Relaxed crystal structures

CoGe3 (Cmce), relaxed in r2SCAN:
{"group": "Cmce", "cell": {"a": 15.558, "b": 5.642, "c": 5.65}, "sites": [["Co", "8d", 0.0823, 0, 0], ["Ge", "8f", 0, 0.155, 0.3451], ["Ge", "16g", 0.1687, 0.2409, 0.7396]]}

CoTe3 (Im-3), relaxed in r2SCAN:
{"group": "Im-3", "cell": {"a": 9.484}, "sites": [["Co", "8c", 0.25, 0.25, 0.25], ["Te", "24g", 0, 0.3238, 0.1444]]}

CoTe3 (Pnnm), relaxed in r2SCAN:
{"group": "Pnnm", "cell": {"a": 5.313, "b": 6.354, "c": 11.638}, "sites": [["Co", "4e", 0, 0, 0.3313], ["Te", "4g", 0.2239, 0.3695, 0], ["Te", "8h", 0.2114, 0.3642, 0.3316]]}

CoTe3 (R-3), relaxed in r2SCAN:
{"group": "R-3", "cell": {"a": 9.566, "c": 11.379}, "sites": [["Co", "9e", 0.5, 0, 0], ["Te", "3a", 0, 0, 0], ["Te", "6c", 0, 0, 0.3745], ["Te", "18f", 0.2798, -0.0008, 0.8613]]}

CoBi3 (P21/c), relaxed in r2SCAN:
{"group": "P2_1/c", "cell": {"a": 4.03, "b": 12.659, "c": 8.88, "beta": 99.35}, "sites": [["Co", "4e", 0.2207, 0.0225, 0.4143], ["Bi", "4e", 0.1145, 0.0966, 0.1328], ["Bi", "4e", 0.2731, 0.6649, 0.0766], ["Bi", "4e", 0.3244, 0.0878, 0.7126]]}

CoTe3 (P21/c), relaxed in r2SCAN:
{"group": "P2_1/c", "cell": {"a": 9.66, "b": 6.313, "c": 6.48, "beta": 93.85}, "sites": [["Co", "4e", 0.3357, 0.0001, 0.6594], ["Te", "4e", 0.0878, 0.3346, 0.087], ["Te", "4e", 0.4119, 0.3673, 0.8077], ["Te", "4e", 0.7413, 0.3618, 0.4885]]}

CoSb3 (Pnnm), relaxed in r2SCAN:
{"group": "Pnnm", "cell": {"a": 5.681, "b": 6.45, "c": 10.024}, "sites": [["Co", "4e", 0, 0, 0.3107], ["Sb", "4g", 0.2333, 0.4031, 0], ["Sb", "8h", 0.199, 0.3527, 0.3475]]}
